Relaxed point defects in SSe3Sr4 (Pm-3m)

Each is one defect in a periodic cell, named by the atoms that it adds and removes. Nearby atoms may have rearranged, and its site needn't be the most stable one. Unless it was free, the lattice is the bulk crystal's, which may come from another functional.

One S vacancy (S5Se18Sr24, charge +2), relaxed in r2SCAN+rVV10:
47
Lattice="-6.1884 -6.1884 6.1884 -6.1884 6.1884 6.1884 -6.1884 0 -12.3768" pbc="T T T"
Se -9.248 -0.001 -9.313
Sr -6.185 0 -8.982
Se -9.316 -3.134 -6.197
Sr -9.249 0 -6.175
Se -9.317 3.134 -6.197
S -6.189 -0.001 -6.114
Se -12.378 -3.136 -3.135
Sr -9.278 -3.097 -3.096
Sr -12.359 -0.001 -3.073
Se -9.29 0 -3.107
Sr -6.198 -0.001 -3.088
Se -3.044 -0.001 -3.052
Se -12.377 3.135 -3.136
Sr -9.277 3.096 -3.096
Sr -12.353 -3.094 0.015
Se -9.278 -3.109 -0.004
Sr -6.203 -3.094 -0.024
Sr -15.179 0.001 -0.007
S -12.312 -0.001 -0.022
Sr -9.278 -0.001 -0.003
S -6.244 -0.001 0.012
Sr -3.378 -0.001 -0.002
Sr -12.354 3.094 0.015
Se -9.278 3.107 -0.004
Sr -6.203 3.092 -0.024
Se -15.513 -0.001 3.043
Se -12.373 -3.095 3.09
Sr -9.28 -3.096 3.088
Se -6.18 -3.136 3.128
Sr -12.359 -0.001 3.081
Se -9.267 -0.001 3.1
Sr -6.2 -0.001 3.063
Se -12.373 3.093 3.09
Sr -9.28 3.094 3.089
Se -6.179 3.135 3.128
S -12.368 -0.001 6.109
Se -9.24 -3.135 6.189
Sr -6.184 -2.856 6.184
Sr -15.468 -0.001 6.183
Sr -9.307 -0.001 6.168
S -6.184 -0.001 6.183
Sr -6.185 2.855 6.184
Se -9.241 3.133 6.19
Sr -12.371 0 8.979
Sr -9.278 -3.095 9.278
Se -9.309 -0.001 9.306
Sr -9.278 3.093 9.279

One S vacancy (S5Se18Sr24, charge +1, atomic moments summing to 0.2 μB), relaxed in r2SCAN+rVV10:
47
Lattice="-6.1884 -6.1884 6.1884 -6.1884 6.1884 6.1884 -6.1884 0 -12.3768" pbc="T T T"
Se -9.269 -0.001 -9.295
Sr -6.183 -0.001 -9.133
Se -9.294 -3.109 -6.194
Sr -9.258 -0.001 -6.182
S -6.188 -0.001 -6.173
Se -9.293 3.108 -6.194
Se -12.374 -3.11 -3.112
Sr -9.278 -3.095 -3.098
Sr -12.364 -0.001 -3.078
Se -9.283 -0.001 -3.1
Sr -6.193 -0.001 -3.104
Se -3.078 -0.001 -3.082
Se -12.374 3.109 -3.113
Sr -9.278 3.093 -3.098
Sr -12.363 -3.093 0.007
Se -9.278 -3.101 -0.004
Sr -6.194 -3.093 -0.015
Sr -15.319 -0.001 -0.005
S -12.359 -0.001 -0.009
Sr -9.278 -0.001 -0.004
S -6.198 -0.001 0.001
Sr -3.238 -0.001 -0.003
Sr -12.363 3.092 0.007
Se -9.278 3.099 -0.004
Sr -6.194 3.092 -0.015
Se -12.373 -3.095 3.09
Sr -9.279 -3.095 3.09
Se -6.183 -3.11 3.105
Se -15.48 -0.001 3.074
Sr -12.364 -0.001 3.096
Se -9.274 -0.001 3.092
Sr -6.193 -0.001 3.071
Se -12.373 3.093 3.09
Sr -9.279 3.093 3.09
Se -6.183 3.109 3.105
Se -9.263 -3.109 6.186
Sr -6.184 -2.958 6.185
Sr -15.467 -0.001 6.184
S -12.37 -0.001 6.165
Sr -9.299 -0.001 6.174
S -6.185 -0.001 6.185
Sr -6.184 2.957 6.184
Se -9.263 3.108 6.186
Sr -12.374 -0.001 9.125
Sr -9.278 -3.095 9.278
Se -9.289 -0.001 9.287
Sr -9.278 3.093 9.278

One Se vacancy (S6Se17Sr24, charge +2), loosely relaxed in r2SCAN+rVV10:
47
Lattice="-6.1884 -6.1884 6.1884 -6.1884 6.1884 6.1884 -6.1884 0 -12.3768" pbc="T T T"
Sr -6.188 -0.14 -9.287
Se -9.238 0.049 -9.28
Se -9.317 -3.09 -6.161
Sr -9.281 0.004 -6.191
S -6.196 0.062 -6.247
Se -9.248 3.099 -6.223
S -12.368 -6.126 -6.135
S -12.368 -0.052 -6.136
Sr -9.083 -3.09 -3.103
Se -15.426 -0.042 -3.092
Se -9.327 -0.041 -3.102
Sr -6.175 0.007 -3.069
Se -3.093 0.016 -3.097
Sr -12.376 0.149 -3.098
Se -12.376 3.098 -3.098
Sr -9.268 3.098 -3.084
Se -6.193 3.099 -3.041
Se -9.331 -3.09 -0.059
S -12.385 -0.053 -0.059
Sr -9.278 -6.185 0.001
Sr -6.178 -3.09 -0.024
Sr -15.471 0.004 -0.002
Sr -9.278 0.006 0.001
S -6.187 0.003 -0.003
Sr -3.097 0.003 -0.008
Sr -12.366 3.098 0
Se -9.293 3.099 -0.013
Sr -6.197 3.097 0.017
Sr -12.377 -3.09 0.191
Se -6.183 -3.09 3.035
Sr -9.283 -3.09 3.09
Sr -3.107 -3.091 3.077
Se -15.514 0.05 3.087
Sr -12.364 0.001 3.12
Se -9.283 -0.007 3.091
Sr -6.201 0.002 3.062
Se -12.332 3.098 3.068
Sr -9.282 3.099 3.091
Se -6.232 3.099 3.114
Sr -3.293 3.098 3.096
Sr -6.187 -3.091 5.994
Se -9.233 -3.09 6.24
S -12.376 0.004 6.185
Sr -9.286 0.006 6.181
Se -9.271 3.098 6.194
Sr -6.199 3.098 6.182
Sr -12.388 0.007 9.249

One Sr vacancy (S6Se18Sr23, charge -1, atomic moments summing to 0.6 μB), relaxed in r2SCAN+rVV10:
47
Lattice="-6.1884 -6.1884 6.1884 -6.1884 6.1884 6.1884 -6.1884 0 -12.3768" pbc="T T T"
Sr -6.163 0.045 -9.282
Sr -9.28 3.094 -9.278
Se -9.284 -3.091 -6.258
Sr -9.279 -0.044 -6.164
S -6.191 -0.001 -6.193
Sr -12.374 3.093 -6.183
Se -9.283 3.097 -6.189
Sr -12.33 -3.095 -6.144
Se -12.436 -3.095 -3.095
Sr -12.353 -0.045 -3.094
Sr -6.22 -0.047 -3.104
Se -3.098 -0.002 -3.099
Se -9.286 0.067 -3.098
Se -12.378 3.094 -3.095
Sr -9.285 3.093 -3.099
Se -6.192 3.093 -3.1
Sr -6.241 -3.097 -0.052
Sr -9.291 -6.145 -0.031
Sr -12.336 -3.096 -0.046
Sr -15.468 0.046 0.023
S -12.38 -0.001 -0.004
Sr -9.29 -0.047 -0.031
S -6.188 0.005 -0.002
Sr -3.096 -0.001 -0.004
Sr -12.423 3.094 0.038
Se -9.288 3.091 -0.009
Sr -6.197 3.093 -0.012
Se -9.286 -3.098 0.063
Sr -9.286 -3.096 3.097
Se -6.191 -3.095 3.091
Se -15.474 -0.068 3.091
Sr -12.407 0.044 3.085
Se -9.286 -0.002 3.091
Sr -6.192 -0.011 3.09
Se -3.096 0.001 3.092
Se -12.323 3.093 3.088
Sr -9.29 3.092 3.081
Se -6.191 3.094 3.091
Se -9.284 -3.095 6.188
S -12.376 -0.007 6.187
Sr -9.285 -0.001 6.185
S -6.193 0.006 6.182
Se -9.287 3.093 6.181
S -6.194 6.182 6.182
Sr -12.379 0.01 9.278
Se -9.285 0 9.279
Sr -9.284 3.094 9.272

One interstitial S atom (S7Se18Sr24, charge -1, atomic moments summing to 0.5 μB), loosely relaxed in r2SCAN+rVV10:
49
Lattice="-6.1884 -6.1884 6.1884 -6.1884 6.1884 6.1884 -6.1884 0 -12.3768" pbc="T T T"
Sr -9.254 -3.062 -9.254
Se -9.255 0.033 -9.257
Sr -6.147 0.049 -9.044
Se -9.138 -2.959 -6.204
S -12.349 0.033 -6.159
Sr -9.247 0.059 -6.155
Sr -12.367 3.037 -6.178
Se -9.245 3.139 -6.153
Sr -12.326 -2.971 -6.14
S -6.159 0.062 -6.087
S -11.567 -5.538 -5.418
Sr -15.442 -3.063 -3.063
Sr -9.31 -3.123 -3.131
Se -6.162 -3.067 -3.062
Se -15.436 0.032 -3.059
Se -9.267 0.028 -3.069
Sr -6.2 0.02 -3.076
Sr -12.336 0.056 -3.056
Se -3.177 0.059 -3.148
Se -12.343 3.138 -3.055
Sr -9.257 3.142 -3.063
Se -12.389 -2.965 -2.963
Sr -9.25 -6.16 0.035
Se -9.261 -3.068 0.009
Sr -6.195 -3.089 0.013
Sr -15.188 0.049 0.047
Sr -9.253 0.028 0.027
S -6.26 0.002 0.007
Sr -3.301 0.003 0.009
Se -9.239 3.123 0.047
Sr -6.169 3.115 0.003
Sr -12.332 -3.05 0.059
S -12.24 0.063 0.055
Sr -12.304 3.153 0.051
Se -6.129 3.032 3.033
Se -12.346 -3.067 3.125
Sr -9.25 -3.081 3.12
Se -6.164 -3.079 3.116
Sr -12.299 0.034 3.139
Se -9.228 0.03 3.128
Sr -6.159 0.002 3.115
Se -15.314 -0.006 3.224
Sr -9.212 3.172 3.176
S -6.88 5.649 5.536
Se -9.26 -3.081 6.213
S -12.346 0.003 6.15
Sr -9.262 0.001 6.218
Se -9.351 3.027 6.251
Sr -12.366 0.005 9.116

One interstitial Sr atom (S6Se18Sr25, charge +2), relaxed in r2SCAN+rVV10:
49
Lattice="-6.1884 -6.1884 6.1884 -6.1884 6.1884 6.1884 -6.1884 0 -12.3768" pbc="T T T"
Sr -6.416 -0.23 -8.812
Se -9.259 -3.106 -6.213
Se -9.249 3.052 -6.196
Sr -9.331 0.016 -6.127
S -6.213 -0.049 -6.035
Sr -11.026 -4.848 -4.844
Se -12.399 -3.106 -3.076
Sr -12.317 0.016 -3.144
Se -9.262 0.028 -3.072
Se -3.096 0.022 -3.091
Se -12.385 3.052 -3.061
Sr -9.277 3.084 -3.082
Sr -6.151 0.023 -3.022
Sr -9.097 -2.941 -2.924
Sr -14.997 -0.23 -0.232
Se -9.259 -3.098 0.031
Sr -6.161 -3.076 0.006
S -12.218 -0.052 -0.023
Sr -9.21 0.024 0.038
S -6.191 0.017 0.002
Sr -3.154 0.011 -0.004
Se -9.282 3.112 -0.004
Sr -6.218 3.123 -0.005
Sr -12.31 -3.171 0.064
Sr -12.307 3.021 0.069
Sr -6.209 0.068 3.017
Se -12.396 -3.074 3.099
Sr -9.315 -3.087 3.085
Se -6.202 -3.061 3.05
Se -15.458 -0.013 3.101
Sr -12.317 -0.004 3.131
Se -9.266 0.01 3.107
Se -3.143 -0.032 3.144
Se -12.323 3.089 3.114
Sr -9.246 3.121 3.106
Se -6.18 3.117 3.075
Sr -3.143 3.056 3.059
Sr -6.439 -2.664 5.952
S -6.399 6.06 5.975
Se -9.347 -3.058 6.179
Sr -15.43 -0.005 6.247
S -12.397 0.023 6.16
Sr -9.369 0.068 6.165
S -6.199 0.121 6.181
Se -9.287 3.115 6.192
Sr -6.199 3.123 6.172
Sr -12.385 0.011 9.215
Se -9.236 -0.031 9.231
Sr -9.317 3.055 9.235

One interstitial Sr atom (S6Se18Sr25, charge +1, atomic moments summing to 0.2 μB), relaxed in r2SCAN+rVV10:
49
Lattice="-6.1884 -6.1884 6.1884 -6.1884 6.1884 6.1884 -6.1884 0 -12.3768" pbc="T T T"
Sr -6.405 -0.219 -8.832
Se -9.26 -3.08 -6.214
Se -9.249 3.055 -6.198
Sr -9.327 0.019 -6.131
S -6.214 -0.045 -6.044
Sr -11.015 -4.832 -4.831
Se -12.397 -3.081 -3.073
Sr -12.319 0.019 -3.14
Se -9.262 0.025 -3.075
Se -3.095 0.018 -3.091
Se -12.388 3.053 -3.061
Sr -9.276 3.077 -3.081
Sr -6.159 0.021 -3.033
Sr -9.101 -2.949 -2.926
Sr -15.019 -0.219 -0.219
Se -9.254 -3.099 0.037
Sr -6.159 -3.082 0.008
S -12.231 -0.048 -0.025
Sr -9.225 0.021 0.027
S -6.193 0.013 0.002
Sr -3.148 0.013 0.002
Se -9.275 3.11 0.005
Sr -6.212 3.117 -0.002
Sr -9.257 6.184 0.05
Sr -12.311 -3.165 0.064
Sr -12.308 3.026 0.068
Se -6.205 -3.062 3.048
Sr -6.202 0.063 3.027
Se -12.387 -3.077 3.104
Sr -9.31 -3.087 3.089
Se -15.461 -0.038 3.104
Sr -12.329 -0.003 3.114
Se -9.269 0.012 3.104
Se -3.14 -0.031 3.138
Se -12.321 3.089 3.118
Sr -9.248 3.118 3.107
Se -6.182 3.118 3.076
Sr -3.137 3.057 3.059
Sr -6.432 -2.681 5.955
S -6.384 6.054 5.986
Se -9.345 -3.06 6.177
S -12.399 0.017 6.156
Sr -9.361 0.063 6.171
S -6.202 0.116 6.178
Se -9.287 3.116 6.189
Sr -6.2 3.113 6.172
Sr -12.379 0.013 9.219
Se -9.24 -0.03 9.232
Sr -9.319 3.057 9.24

S in place of one Sr atom (S7Se18Sr23, charge +2), relaxed in r2SCAN+rVV10:
48
Lattice="-6.1884 -6.1884 6.1884 -6.1884 6.1884 6.1884 -6.1884 0 -12.3768" pbc="T T T"
Sr -6.151 -0.002 -9.387
Sr -9.282 3.042 -9.254
Se -9.276 -0.027 -9.237
Se -9.236 -3.614 -6.206
S -6.228 -0.008 -6.207
Sr -9.275 0.128 -6.206
Sr -12.351 3.199 -6.198
Se -9.266 3.175 -6.196
Sr -12.317 -0.002 -3.264
Se -12.375 -3.062 -3.09
Se -9.286 -0.03 -3.131
Sr -6.172 0.002 -3.108
Se -3.113 0 -3.11
Se -12.395 3.061 -3.076
Sr -9.282 3.136 -3.121
Sr -9.283 -3.143 -3.039
Se -15.418 0.017 -2.54
S -15.032 0.218 -0.22
S -12.986 0.067 -0.056
Sr -12.402 -3.201 -0.004
Se -9.319 -3.056 0.009
Sr -6.173 -3.114 0.008
Sr -9.016 0.002 -0.044
S -6.139 -0.005 -0.01
Sr -3.11 -0.001 -0.003
S -0.147 0.012 -0.009
Se -9.295 3.06 -0.024
Sr -6.174 3.118 0.01
Sr -12.32 3.23 -0.01
Sr -3.091 -3.051 3.038
Se -9.32 0 3.006
Se -12.376 -3.078 3.079
Sr -9.288 -3.102 3.094
Se -6.167 -3.101 3.1
Se -15.46 0.01 3.052
Sr -6.176 -0.002 3.104
Se -12.383 3.082 3.067
Sr -9.282 3.103 3.078
Se -6.176 3.099 3.091
Sr -12.433 0.001 3.215
Sr -9.263 0 6.031
Sr -6.24 -3.192 6.184
Se -9.293 -3.041 6.237
Sr -15.445 0.004 6.182
S -12.323 0.005 6.238
S -6.169 -0.038 6.171
Se -9.272 3.039 6.2
Sr -12.44 -0.002 9.377

S in place of one Sr atom (S7Se18Sr23, charge -2), relaxed in r2SCAN+rVV10:
48
Lattice="-6.1884 -6.1884 6.1884 -6.1884 6.1884 6.1884 -6.1884 0 -12.3768" pbc="T T T"
S -6.692 -0.017 -11.822
Se -9.281 0.003 -9.269
Sr -6.135 -0.004 -8.999
Sr -12.247 -3.317 -6.19
Se -9.204 -2.994 -6.173
S -12.345 0.017 -6.203
Sr -9.304 -0.003 -6.154
Se -9.206 2.997 -6.173
Sr -12.257 3.281 -6.188
S -6.123 0.006 -6.069
Sr -9.262 -3.141 -3.151
Se -12.339 -3.096 -3.073
Sr -12.378 -0.003 -3.057
Se -9.258 0.004 -3.066
Sr -6.194 -0.002 -3.106
Se -3.054 0.004 -3.059
Se -12.338 3.088 -3.07
Sr -9.262 3.15 -3.148
Sr -15.435 -3.024 -3.027
Sr -15.435 3.033 -3.024
S -17.365 0.01 -0.677
Se -9.241 -3.106 0.006
Sr -6.164 -3.115 -0.017
Sr -12.38 -2.996 0.011
S -12.154 0.003 -0.007
Sr -9.243 -0.002 -0.009
S -6.231 0.005 -0.001
Sr -3.313 -0.002 0.028
Sr -12.385 3 0.01
Se -9.243 3.102 0.01
Sr -6.162 3.122 -0.016
Sr -12.416 -0.003 2.986
Se -12.338 -3.099 3.104
Sr -9.252 -3.081 3.096
Se -6.179 -3.086 3.066
Se -9.262 0.004 3.077
Se -12.338 3.096 3.104
Sr -9.252 3.089 3.1
Se -6.178 3.085 3.066
Se -15.466 0.004 3.193
Sr -6.166 -0.001 3.162
S -12.34 0.004 6.091
Sr -9.184 -0.001 6.14
Se -9.251 -3.106 6.178
Sr -15.452 -0.002 6.201
Se -9.26 3.1 6.181
Sr -12.299 -0.002 9.073
Se -9.216 0.005 9.109

S in place of one Sr atom (S7Se18Sr23, charge -4), relaxed in r2SCAN+rVV10:
48
Lattice="-6.1884 -6.1884 6.1884 -6.1884 6.1884 6.1884 -6.1884 0 -12.3768" pbc="T T T"
Sr -6.191 -0.064 -9.297
Se -9.577 -2.593 -6.44
Sr -9.28 0.206 -6.206
Sr -12.35 3.173 -6.187
Se -9.295 3.196 -6.203
S -6.226 0.004 -6.143
Sr -9.255 -3.382 -3.413
Se -12.403 -3.169 -3.171
Se -9.234 -0.05 -3.157
Sr -15.473 -3.016 -3.055
Sr -12.372 -0.072 -3.08
Sr -6.208 -0.034 -3.144
Se -12.433 3.028 -3.124
Sr -9.33 3.066 -3.114
Se -6.208 3.061 -3.114
Se -6.111 -3.056 -3.032
Se -3.098 -0.018 -3.013
S -11.805 -0.305 -0.266
Sr -12.361 -3.104 -0.078
Sr -9.083 -0.097 -0.069
Se -9.225 -3.21 -0.022
Sr -6.201 -3.194 -0.029
S -6.122 -0.013 0.016
Sr -3.141 0.001 0.024
S -0.237 -0.007 -0.004
Sr -12.585 2.866 -0.008
Se -9.29 2.992 0.048
Sr -6.229 3.133 -0.025
Sr -9.315 6.111 0.161
S -14.415 1.015 0.891
Sr -12.62 -0.015 2.704
Sr -9.328 -3.098 3.044
Se -6.254 -3.105 3.047
Se -3.121 0.07 3.043
Se -9.294 -0.029 3.065
Sr -9.295 3.048 3.089
Se -6.201 3.082 3.081
Sr -6.183 -0.018 3.151
Se -15.671 -0.243 3.538
Se -9.345 -3.083 6.148
Sr -6.227 -3.147 6.149
Sr -9.329 0.003 6.157
S -6.302 0.09 6.158
Se -9.304 3.093 6.17
S -12.394 -0.036 6.271
Se -9.286 0.001 9.164
Sr -9.321 3.054 9.293
Sr -12.322 -0.01 9.37

S in place of one Sr atom (S7Se18Sr23, charge +1, atomic moments summing to 0.6 μB), relaxed in r2SCAN+rVV10:
48
Lattice="-6.1884 -6.1884 6.1884 -6.1884 6.1884 6.1884 -6.1884 0 -12.3768" pbc="T T T"
Sr -6.135 0 -9.393
Sr -9.283 -3.032 -9.256
Se -9.28 -0.003 -9.279
Sr -9.284 3.027 -9.247
Sr -12.371 -3.18 -6.189
Se -9.29 -3.044 -6.184
Sr -9.273 0.005 -6.208
S -6.185 -0.005 -6.195
Se -9.29 3.038 -6.184
Sr -12.361 3.177 -6.191
Sr -12.283 -0.001 -3.285
Se -12.394 -3.067 -3.083
Sr -9.292 -3.143 -3.111
Se -9.271 -0.003 -3.084
Sr -6.18 -0.003 -3.107
Se -3.112 -0.001 -3.097
Se -12.394 3.066 -3.085
Sr -9.29 3.14 -3.12
Se -15.364 0 -2.611
S -14.866 0.02 -0.377
S -12.829 -0.001 -0.154
Sr -12.412 -3.223 -0.008
Se -9.322 -3.059 0.004
Sr -6.189 -3.117 0.014
Sr -9.06 -0.002 -0.033
S -6.164 -0.002 -0.003
Sr -3.116 0 0.002
S -0.166 -0.001 -0.013
Se -9.318 3.055 0
Sr -6.187 3.116 0.014
Sr -12.403 3.212 -0.009
Sr -9.284 6.185 0
Se -9.326 -0.001 3.031
Se -12.376 -3.08 3.084
Sr -9.292 -3.104 3.096
Se -6.184 -3.105 3.093
Se -15.454 0 3.12
Sr -6.179 -0.001 3.109
Se -12.377 3.074 3.084
Sr -9.291 3.102 3.092
Se -6.184 3.102 3.092
Sr -12.447 -0.004 3.225
Sr -9.263 -0.002 6.064
Se -9.296 -3.044 6.232
S -6.232 -0.005 6.157
Se -9.294 3.043 6.227
S -12.325 0 6.252
Sr -12.436 -0.002 9.396

S in place of one Sr atom (S7Se18Sr23, charge -1, atomic moments summing to 0.6 μB), loosely relaxed in r2SCAN+rVV10:
48
Lattice="-6.1884 -6.1884 6.1884 -6.1884 6.1884 6.1884 -6.1884 0 -12.3768" pbc="T T T"
Se -9.257 -0.013 -9.297
Sr -6.128 -0.03 -9.098
Sr -12.331 -3.09 -6.206
Se -9.244 -3.035 -6.178
S -12.372 -0.032 -6.19
Sr -9.264 0.005 -6.172
Sr -12.313 2.987 -6.151
Se -9.273 3.021 -6.18
S -6.161 -0.026 -6.126
Sr -9.27 -3.164 -3.116
Se -12.358 -3.128 -3.106
Se -9.262 -0.021 -3.088
Sr -6.193 -0.005 -3.116
Se -3.067 0.006 -3.063
Sr -15.463 3.048 -3.053
Se -12.368 3.066 -3.071
Sr -9.273 3.135 -3.137
Se -6.17 3.086 -3.08
Sr -15.444 -3.065 -3.031
Sr -12.366 -0.026 -2.991
S -17.01 0.462 -0.582
Se -9.266 -3.108 0.009
Sr -6.185 -3.116 -0.014
Sr -12.407 -3.018 0.009
S -12.159 -0.019 0.007
Sr -9.239 -0.007 -0.011
S -6.194 0.008 0.006
Sr -3.256 0.011 0.009
Sr -12.37 2.983 0.016
Se -9.252 3.092 0.014
Sr -6.181 3.124 0.002
Sr -9.27 6.181 0.016
S -0.263 -0.128 0.242
Sr -12.423 -0.007 3.003
Sr -9.281 -3.084 3.089
Se -6.204 -3.058 3.063
Se -9.267 0.007 3.092
Sr -6.17 0.015 3.114
Se -12.351 3.091 3.105
Sr -9.264 3.097 3.099
Se -6.173 3.121 3.119
Se -15.471 -0.014 3.189
Se -9.265 -3.104 6.193
S -12.349 0.004 6.182
Sr -9.268 -0.003 6.152
Se -9.254 3.111 6.194
Sr -12.317 0.034 9.216
Se -9.229 -0.009 9.159

S in place of one Sr atom (S7Se18Sr23, charge -3, atomic moments summing to 0.6 μB), relaxed in r2SCAN+rVV10:
48
Lattice="-6.1884 -6.1884 6.1884 -6.1884 6.1884 6.1884 -6.1884 0 -12.3768" pbc="T T T"
Sr -6.185 -0.056 -9.328
Se -9.508 -2.686 -6.338
S -6.208 -0.023 -6.16
Sr -9.29 0.176 -6.191
Sr -12.346 3.161 -6.184
Se -9.28 3.168 -6.192
Sr -9.254 -3.342 -3.334
Se -12.384 -3.162 -3.147
Sr -15.471 -3.043 -3.051
Se -9.259 -0.064 -3.128
Sr -6.211 -0.024 -3.133
Sr -15.489 3.016 -3.067
Se -12.412 3.038 -3.111
Sr -9.315 3.063 -3.122
Se -6.208 3.083 -3.117
Sr -12.404 -0.062 -3.046
Se -3.11 -0.024 -3.035
S -11.897 -0.262 -0.161
Sr -12.365 -3.123 -0.06
Se -9.234 -3.195 -0.036
Sr -6.194 -3.191 -0.019
Sr -9.119 -0.087 -0.049
S -6.145 -0.022 0.009
Sr -3.148 -0.016 0.027
S -0.236 -0.013 0.002
Sr -12.478 2.979 -0.021
Se -9.287 3.009 0.035
Sr -6.217 3.133 -0.025
Sr -9.29 6.121 0.118
S -14.557 1.186 0.593
Sr -12.635 0.026 2.678
Sr -9.322 -3.103 3.051
Se -6.233 -3.111 3.069
Se -9.323 -0.029 3.068
Sr -6.199 -0.023 3.14
Se -3.121 0.016 3.077
Sr -9.291 3.049 3.098
Se -12.322 3.114 3.133
Se -6.199 3.071 3.085
Se -15.603 -0.196 3.437
Sr -6.239 -3.165 6.169
Se -9.335 -3.103 6.159
Sr -9.326 -0.014 6.159
S -6.262 0.043 6.169
Se -9.297 3.076 6.186
S -12.396 -0.032 6.253
Se -9.294 -0.023 9.167
Sr -12.332 -0.02 9.37

Se in place of one Sr atom (S6Se19Sr23, charge +2), relaxed in r2SCAN+rVV10:
48
Lattice="-6.1884 -6.1884 6.1884 -6.1884 6.1884 6.1884 -6.1884 0 -12.3768" pbc="T T T"
Se -9.268 -0.003 -9.264
Sr -6.199 0 -9.287
S -12.374 -6.182 -6.184
S -12.373 -0.003 -6.184
Sr -9.287 -0.001 -6.198
S -6.193 0.001 -6.189
Sr -3.096 -0.001 -6.181
Se -9.272 3.093 -6.155
Se -9.277 -3.095 -5.837
Se -12.042 -3.095 -3.096
Se -9.279 -3.087 -3.096
Se -6.556 -3.095 -3.095
Se -9.285 -0.33 -3.095
Se -15.456 0.005 -3.076
Sr -12.388 -0.001 -3.098
Sr -6.182 0.002 -3.095
Se -3.116 0.002 -3.115
Se -12.352 3.093 -3.083
Sr -9.286 3.106 -3.095
Se -6.219 3.093 -3.108
Se -9.292 -3.095 -0.353
Sr -12.378 -3.093 -0.004
Sr -6.195 -3.092 0.004
Sr -15.475 -0.001 -0.009
S -12.381 0.002 0
Sr -9.286 -0.001 0.007
S -6.199 -0.004 -0.009
Sr -3.097 -0.001 -0.001
Sr -12.381 3.095 -0.002
Se -9.298 3.093 -0.034
Sr -6.185 3.096 -0.001
Sr -9.283 -3.094 3.138
Se -6.191 -3.095 3.094
Sr -12.371 -0.003 3.094
Se -9.304 -0.001 3.073
Sr -6.19 -0.001 3.093
Se -15.474 0.318 3.094
Sr -9.244 3.096 3.081
Se -6.187 3.093 3.093
Sr -3.122 3.095 3.104
Se -9.269 -3.095 6.211
Sr -6.186 -3.093 6.185
S -12.387 0.007 6.18
Sr -9.286 -0.001 6.187
Se -9.301 3.093 6.16
Sr -6.194 3.095 6.186
Sr -9.287 3.096 9.234
Sr -12.378 0 9.281

Se in place of one Sr atom (S6Se19Sr23, charge -2), loosely relaxed in r2SCAN+rVV10:
48
Lattice="-6.1884 -6.1884 6.1884 -6.1884 6.1884 6.1884 -6.1884 0 -12.3768" pbc="T T T"
Sr -6.063 -0.022 -9.447
Se -9.254 -0.004 -9.306
Se -9.253 -3.059 -6.192
Sr -12.306 -2.931 -6.179
Sr -9.195 -0.041 -6.214
S -6.126 -0.013 -6.202
Se -9.173 2.96 -6.205
Sr -9.253 -3.142 -3.152
Sr -6.179 -0.004 -3.162
Sr -9.281 3.184 -3.181
Se -12.341 -3.091 -3.09
Se -9.25 0.014 -3.112
Se -3.063 -0.014 -3.072
Se -12.37 3.064 -3.087
Sr -15.447 -3.027 -3.041
Sr -12.37 -0.011 -2.988
Sr -15.438 3.04 -3.04
Sr -6.178 -3.162 -0.005
Se -9.237 -3.098 0.008
Sr -12.341 -3.048 -0.015
Se -17.062 -0.817 -0.009
S -12.149 -0.012 0.006
Sr -9.237 -0.002 -0.034
S -6.222 -0.009 -0.025
Sr -3.286 -0.001 0.009
Sr -12.395 3.017 -0.015
Se -9.258 3.093 -0.02
Sr -6.186 3.145 -0.012
Sr -12.389 -0.006 3.003
Se -12.341 -3.104 3.091
Sr -9.243 -3.111 3.098
Se -6.157 -3.101 3.076
Se -9.246 -0.009 3.071
Sr -6.152 -0.02 3.08
Se -12.339 3.095 3.093
Sr -9.262 3.088 3.069
Se -6.191 3.051 3.065
Se -15.391 0.029 3.253
Sr -9.309 -0.008 6.142
S -6.165 -0.021 6.147
S -6.645 -5.744 6.2
Se -9.288 -3.086 6.183
Sr -15.439 -0.005 6.221
S -12.345 -0.007 6.203
Sr -6.194 2.877 6.192
Se -9.276 3.107 6.167
Se -9.193 0.019 9.1
Sr -12.224 -0.037 9.492

Se in place of one Sr atom (S6Se19Sr23, charge -4), relaxed in r2SCAN+rVV10:
48
Lattice="-6.1884 -6.1884 6.1884 -6.1884 6.1884 6.1884 -6.1884 0 -12.3768" pbc="T T T"
Sr -6.172 0.036 -9.385
Se -9.267 -3.235 -6.176
Sr -9.292 -0.265 -6.204
S -6.08 -0.118 -6.188
Sr -12.172 3.209 -6.19
Sr -12.407 -3.081 -6.131
Se -8.983 2.509 -5.962
Sr -6.216 0.007 -3.182
Sr -9.286 -3.183 -3.14
Se -9.279 -0.086 -3.063
Sr -12.398 0.033 -3.06
Se -3.097 0.011 -3.081
Sr -15.44 3.079 -3.082
Se -12.342 3.124 -3.086
Sr -9.264 3.135 -3.145
Se -12.363 -3.047 -3.038
Sr -15.493 -2.835 -2.775
Se -16.409 -0.909 -0.686
Sr -6.158 -3.151 0.012
Sr -12.346 -3.068 0.019
Se -9.229 -3.116 0.032
S -12.145 -0.01 -0.005
Sr -9.25 -0.014 -0.044
S -6.282 0.004 -0.028
Sr -3.339 0.075 0.041
Sr -12.403 3.003 -0.017
Se -9.264 3.082 -0.002
Sr -6.189 3.187 0.016
Sr -9.25 6.171 0.022
S -0.64 0.339 0.212
Sr -12.437 -0.002 2.989
Se -9.28 0.008 2.997
Se -6.251 3.061 3.039
Se -12.327 -3.096 3.124
Sr -9.251 -3.105 3.133
Se -6.18 -3.074 3.097
Sr -6.175 0.02 3.115
Se -3.145 0.014 3.129
Se -12.365 3.096 3.096
Sr -9.274 3.128 3.083
Se -15.458 -0.004 3.22
Sr -9.282 0.058 6.009
S -12.373 0.025 6.089
S -6.164 -0.001 6.125
Se -9.274 3.174 6.129
Se -9.363 -2.987 6.199
Se -9.119 0.189 8.823
Sr -12.151 0.008 9.705
